Relaxed structures from a DFT study of the aqueous equilibrium [Fe(H3SiO4)(H2O)5]²⁺ + H3SiO4⁻ ⇌ [Fe(H3SiO4)2(H2O)4]⁺ + H2O; ligand, in any protonation state: silicate

They can include metastable forms and fragments. Learned potentials proposed many of the starting structures.

A dissolved species (1 Fe, 14 H, 12 O and 2 Si atoms, charge +1, sextet), relaxed in B3LYP-D4 in a continuum of water:
29
pbc="F F F"
Fe -0.012 -0.125 -0.112
O 0.826 0.015 1.569
Si 1.995 -0.809 2.292
O 1.437 -2.36 2.411
O 3.304 -0.72 1.293
O 2.474 -0.229 3.742
O -0.327 1.677 -0.563
Si -1.512 2.431 -1.336
O -1.326 4.043 -1.522
O -1.563 1.784 -2.852
O -2.882 2.075 -0.482
O 1.904 -0.267 -1.031
O -0.086 -2.277 0.122
O -2.001 -0.266 0.63
O -0.678 -0.714 -2.086
H 1.997 -3.064 2.775
H 4.117 -1.211 1.483
H 1.874 -0.288 4.501
H -1.38 4.618 -0.743
H -2.242 2.051 -3.489
H -3.752 2.381 -0.778
H 2.615 -0.48 -0.381
H 1.981 -0.909 -1.756
H 0.252 -2.799 -0.624
H 0.415 -2.572 0.918
H -2.473 -1.088 0.416
H -2.564 0.481 0.316
H -1.342 -1.422 -2.12
H -1.052 0.044 -2.592

A dissolved species (1 Fe, 12 H, 11 O and 2 Si atoms, charge +1, sextet), relaxed in B3LYP-D4 in a continuum of water:
26
pbc="F F F"
Fe 1.219 -0.38 0.385
O -0.08 -1.634 0.719
Si -1.609 -1.889 0.25
O -1.498 -1.854 -1.404
O -2.224 -3.302 0.791
O -2.656 -0.78 0.82
O -1.898 1.867 0.523
Si -0.405 2.385 0.063
O 0.679 1.362 0.666
O -0.268 3.919 0.603
O -0.201 2.292 -1.573
O 0.723 -0.295 -1.68
O 2.122 -0.584 2.271
O 3.092 -0.784 -0.365
H -2.301 -1.855 -1.947
H -1.817 -4.131 0.497
H -2.42 0.172 0.729
H -2.674 2.428 0.37
H 0.483 4.46 0.313
H -0.802 2.752 -2.179
H 0.432 0.618 -1.914
H -0.065 -0.872 -1.836
H 2.892 -0.019 2.456
H 2.378 -1.484 2.536
H 3.161 -1.123 -1.273
H 3.737 -1.269 0.178

A dissolved species (1 Fe, 14 H, 12 O and 2 Si atoms, charge +1, sextet), relaxed in B3LYP-D4 in a continuum of water:
29
pbc="F F F"
Fe 0.394 -0.221 -0.28
O 1.101 0.027 1.432
Si 1.054 -0.608 2.901
O -0.117 -0.008 3.882
O 0.808 -2.233 2.672
O 2.476 -0.296 3.649
O 0.289 1.548 -0.928
Si -0.821 2.364 -1.746
O -0.522 3.956 -1.958
O -0.974 1.58 -3.193
O -2.208 2.26 -0.858
O 2.326 -0.627 -1.064
O 0.091 -2.321 0.083
O -1.644 -0.133 0.363
O -0.247 -0.896 -2.242
H -1.044 -0.146 3.633
H 0.537 -2.795 3.413
H 2.577 -0.528 4.585
H 0.173 4.232 -2.575
H -1.636 1.86 -3.844
H -3.043 2.63 -1.182
H 2.931 -1.081 -0.453
H 2.343 -1.137 -1.892
H 0.609 -2.915 -0.484
H 0.341 -2.529 1.018
H -2.191 -0.892 0.106
H -2.098 0.674 0.022
H -0.909 -1.605 -2.266
H -0.598 -0.16 -2.796

A dissolved species (1 Fe, 14 H, 12 O and 2 Si atoms, charge +1, sextet), relaxed in B3LYP-D4 in a continuum of water:
29
pbc="F F F"
Fe 0.375 0.273 -0.338
O 0.723 0.755 1.452
Si 1.161 -0.078 2.748
O 1.252 0.936 4.024
O 2.591 -0.879 2.512
O 0.029 -1.269 2.918
O -1.124 1.319 -0.748
Si -2.553 1.092 -1.443
O -3.334 2.475 -1.836
O -2.217 0.181 -2.788
O -3.652 0.348 -0.48
O -0.8 -1.393 0.309
O 1.688 1.686 -1.214
O 2.157 -0.977 -0.275
O 0.24 -0.757 -2.228
H 1.536 0.603 4.889
H 3.422 -0.421 2.713
H 0.189 -2.021 3.508
H -2.913 3.083 -2.462
H -2.935 -0.188 -3.324
H -3.362 -0.456 -0.023
H -0.623 -2.228 -0.153
H -0.651 -1.564 1.27
H 1.336 2.145 -1.996
H 2.56 1.341 -1.471
H 2.514 -1.119 0.63
H 2.078 -1.854 -0.683
H -0.622 -0.522 -2.654
H 0.936 -0.512 -2.859

A dissolved species (1 Fe, 12 H, 11 O and 2 Si atoms, charge +1, sextet), relaxed in B3LYP-D4 in a continuum of water:
26
pbc="F F F"
Fe 0.175 0.138 -0.023
O -0.899 1.512 0.544
Si -1.57 2.916 0.12
O -1.349 4.105 1.219
O -0.868 3.27 -1.335
O -3.2 2.86 0.015
O -0.164 -1.243 1.199
Si 0.424 -2.738 1.287
O -0.078 -3.628 2.558
O 0.002 -3.428 -0.152
O 2.052 -2.55 1.444
O -0.538 -1.107 -1.511
O 0.944 1.325 -1.588
O 2.166 0.048 0.537
H -0.447 4.329 1.491
H -1.066 4.096 -1.8
H -3.609 2.217 -0.583
H -0.989 -3.959 2.579
H 0.252 -4.337 -0.378
H 2.657 -3.303 1.522
H -0.259 -0.976 -2.432
H -0.426 -2.064 -1.289
H 1.169 0.924 -2.443
H 0.357 2.104 -1.76
H 2.836 0.325 -0.111
H 2.43 -0.836 0.89

A dissolved species (1 Fe, 12 H, 11 O and 2 Si atoms, charge +1, sextet), relaxed in B3LYP-D4 in a continuum of water:
26
pbc="F F F"
Fe 0.252 -0.315 0.081
O -0.437 -1.323 2.024
Si 0.083 -2.783 1.397
O 0.47 -2.208 -0.062
O -1.097 -3.897 1.306
O 1.28 -3.431 2.297
O 0.612 0.508 -1.547
Si -0.046 1.793 -2.258
O -1.624 1.395 -2.507
O 0.585 2.194 -3.707
O 0.105 3.015 -1.158
O 2.197 -0.169 0.921
O -1.829 -0.332 -0.357
O -0.035 1.49 1.138
H -0.409 -1.064 2.958
H -1.234 -4.521 2.035
H 2.065 -2.897 2.493
H -2.254 2.032 -2.877
H 1.476 2.574 -3.754
H -0.23 3.905 -1.349
H 2.547 0.732 1.026
H 2.885 -0.675 0.455
H -2.05 0.269 -1.107
H -2.42 -0.098 0.377
H -0.848 1.553 1.666
H -0.044 2.252 0.51

A dissolved species (1 Fe, 12 H, 11 O and 2 Si atoms, charge +1, sextet), relaxed in B3LYP-D4 in a continuum of water:
26
pbc="F F F"
Fe 0.343 -0.223 0.063
O -0.318 -1.25 2.042
Si 0.162 -2.701 1.382
O 0.596 -2.106 -0.057
O -1.047 -3.779 1.193
O 1.35 -3.288 2.332
O 0.655 0.563 -1.591
Si -0.044 1.819 -2.317
O -1.618 1.382 -2.523
O 0.547 2.199 -3.788
O 0.105 3.068 -1.247
O 2.278 0.116 0.853
O -1.746 -0.317 -0.342
O -0.042 1.587 1.09
H -0.346 -1.03 2.985
H -1.302 -4.357 1.929
H 1.569 -4.232 2.308
H -2.269 1.994 -2.899
H 1.428 2.598 -3.862
H -0.258 3.944 -1.448
H 2.314 0.494 1.748
H 2.899 -0.633 0.848
H -1.994 0.271 -1.094
H -2.331 -0.087 0.399
H -0.898 1.63 1.548
H -0.033 2.337 0.448

A dissolved species (1 Fe, 14 H, 12 O and 2 Si atoms, charge +1, sextet), relaxed in B3LYP-D4 in a continuum of water:
29
pbc="F F F"
Fe -0.052 -0.002 0.148
O -0.126 -1.369 -1.148
Si -1.331 -2.163 -1.836
O -2.161 -2.916 -0.619
O -0.745 -3.226 -2.928
O -2.3 -1.022 -2.542
O 1.382 1.05 -0.47
Si 2.539 1.881 0.264
O 1.755 3.017 1.173
O 3.342 0.796 1.211
O 3.653 2.565 -0.714
O -1.549 -1.047 1.311
O -1.583 1.051 -0.889
O 1.277 -1.003 1.477
O -0.472 1.48 1.669
H -0.532 1.141 2.577
H 4.064 1.07 1.796
H -2.272 1.444 -0.329
H -1.349 -3.77 -3.455
H -1.939 -1.798 0.805
H 0.929 -1.18 2.366
H 2.246 3.637 1.733
H -3.008 -3.358 -0.784
H 3.402 3.325 -1.261
H -3.173 -1.249 -2.898
H 2.125 -0.512 1.593
H -2.295 -0.506 1.616
H -2.042 0.479 -1.55
H 0.216 2.186 1.683

A dissolved species (1 Fe, 14 H, 12 O and 2 Si atoms, charge +1, sextet), relaxed in B3LYP-D4 in a continuum of water:
29
pbc="F F F"
Fe -1.158 -0.236 0.221
O -0.03 0.572 -1.439
Si 1.147 1.769 -1.434
O 0.977 2.427 0.04
O 0.863 2.881 -2.583
O 2.61 1.114 -1.679
O 0.319 -0.954 1.09
Si 1.882 -0.77 1.423
O 2.248 0.736 1.95
O 2.808 -0.999 0.069
O 2.41 -1.851 2.531
O -1.218 -1.978 -1.062
O -2.908 0.222 -0.962
O -2.484 -1.133 1.595
O -1.275 1.523 0.943
H -3.438 0.947 -0.592
H 1.891 -1.99 3.337
H -1.264 1.548 1.914
H 2.832 0.329 -1.12
H 2.696 -1.827 -0.426
H -0.678 -2.713 -0.727
H -2.211 -2.002 1.935
H 1.905 1.48 1.412
H -0.138 0.018 -2.23
H 0.08 2.241 0.472
H -2.075 -2.365 -1.308
H 1.153 2.73 -3.496
H -3.407 -1.232 1.304
H -3.537 -0.487 -1.176

A dissolved species (1 Fe, 14 H, 12 O and 2 Si atoms, charge +1, sextet), relaxed in B3LYP-D4 in a continuum of water:
29
pbc="F F F"
Fe -0.14 0.007 0.128
O -0.22 -1.415 -1.087
Si -1.317 -2.208 -1.945
O -2.078 -3.434 -1.159
O -0.571 -2.894 -3.23
O -2.423 -1.058 -2.395
O 1.357 0.966 -0.5
Si 2.529 1.78 0.229
O 1.779 3.01 1.038
O 3.236 0.715 1.272
O 3.717 2.342 -0.741
O -1.765 -0.921 1.238
O -1.614 1.063 -0.959
O 1.091 -0.963 1.572
O -0.517 1.595 1.574
H -0.578 1.305 2.499
H 3.932 0.993 1.886
H -2.265 1.539 -0.418
H -1.058 -3.532 -3.773
H -2.151 -0.431 1.982
H 0.709 -1.046 2.461
H 2.285 3.634 1.58
H -2.656 -3.212 -0.414
H 3.527 3.074 -1.348
H -3.284 -1.311 -2.762
H 1.956 -0.499 1.676
H -1.563 -1.807 1.584
H -2.116 0.434 -1.538
H 0.198 2.274 1.55

A dissolved species (1 Fe, 14 H, 12 O and 2 Si atoms, charge +1, sextet), relaxed in B3LYP-D4 in a continuum of water:
29
pbc="F F F"
Fe -0.485 0.202 -0.393
O -0.816 -1.569 -0.916
Si -0.996 -2.927 -0.071
O -1.198 -4.275 -0.975
O -2.325 -2.635 0.88
O 0.322 -3.284 0.837
O 1.1 0.606 -1.309
Si 2.402 1.466 -0.935
O 2.14 3.084 -0.816
O 2.888 0.868 0.538
O 3.538 1.245 -2.09
O -2.22 0.078 0.859
O -1.712 1.124 -1.836
O 0.643 -0.386 1.34
O -0.39 2.213 0.548
H -1.142 2.783 0.316
H 3.527 1.359 1.076
H -1.356 1.933 -2.241
H -2.563 -3.255 1.586
H -2.44 -0.865 1.063
H 0.265 -0.121 2.194
H 1.375 3.319 -0.263
H -2.005 -4.364 -1.504
H 4.345 1.781 -2.082
H 0.733 -2.5 1.244
H 1.545 0.023 1.283
H -2.197 0.554 1.704
H -2.619 1.335 -1.556
H -0.359 2.206 1.519

A dissolved species with 12 outer waters (1 Fe, 38 H, 24 O and 2 Si atoms, charge +1, sextet), relaxed in B3LYP-D4 in a continuum of water:
65
pbc="F F F"
Fe -0.408 0.493 0.115
O -0.284 0.711 2.02
Si 0.226 -0.28 3.191
O -0.099 0.3 4.675
O 1.845 -0.592 2.996
O -0.515 -1.738 2.985
O -2.06 1.314 -0.207
Si -3.142 1.613 -1.363
O -3.672 3.169 -1.338
O -2.385 1.317 -2.809
O -4.506 0.733 -1.213
O -1.243 -1.46 0.405
O 0.619 2.25 -0.451
O 1.576 -0.456 0.228
O -0.265 -0.135 -1.904
H 0.582 0.858 5.142
H 2.448 0.183 3.131
H 0.054 -2.523 3.185
H -3.031 3.869 -1.533
H -2.792 0.672 -3.464
H -4.388 -0.181 -0.848
H -0.909 -2.161 -0.223
H -1.04 -1.762 1.326
H 0.261 2.639 -1.298
H 1.585 2.118 -0.61
H 1.848 -0.686 1.144
H 1.767 -1.233 -0.358
H -0.947 0.367 -2.409
H 0.599 -0.008 -2.372
O 1.022 3.161 2.315
H 0.46 2.353 2.26
H 1.116 3.406 1.379
O 1.811 1.804 5.825
H 2.29 1.328 6.521
H 2.437 1.85 5.064
O 3.171 1.453 -0.922
H 2.889 0.7 -0.356
H 4.013 1.775 -0.567
O -2.884 -2.655 -2.709
H -3.353 -2.4 -1.885
H -1.97 -2.839 -2.404
O 2.101 -2.31 -1.67
H 2.263 -1.605 -2.34
H 2.898 -2.859 -1.645
O 2.184 0.039 -3.065
H 2.705 0.651 -2.496
H 2.337 0.308 -3.983
O 1.51 -3.482 3.489
H 2.108 -2.729 3.325
H 1.71 -4.115 2.781
O -3.905 -1.717 -0.275
H -4.446 -2.191 0.374
H -3.006 -1.627 0.122
O 3.108 1.791 3.391
H 4.005 2.051 3.135
H 2.484 2.404 2.92
O -0.439 -3.261 -1.398
H 0.499 -3.012 -1.584
H -0.418 -4.188 -1.116
O -0.372 3.25 -2.75
H -1.028 2.583 -3.045
H 0.296 3.284 -3.451
O -3.346 -0.56 -4.373
H -3.13 -1.357 -3.818
H -2.846 -0.673 -5.195
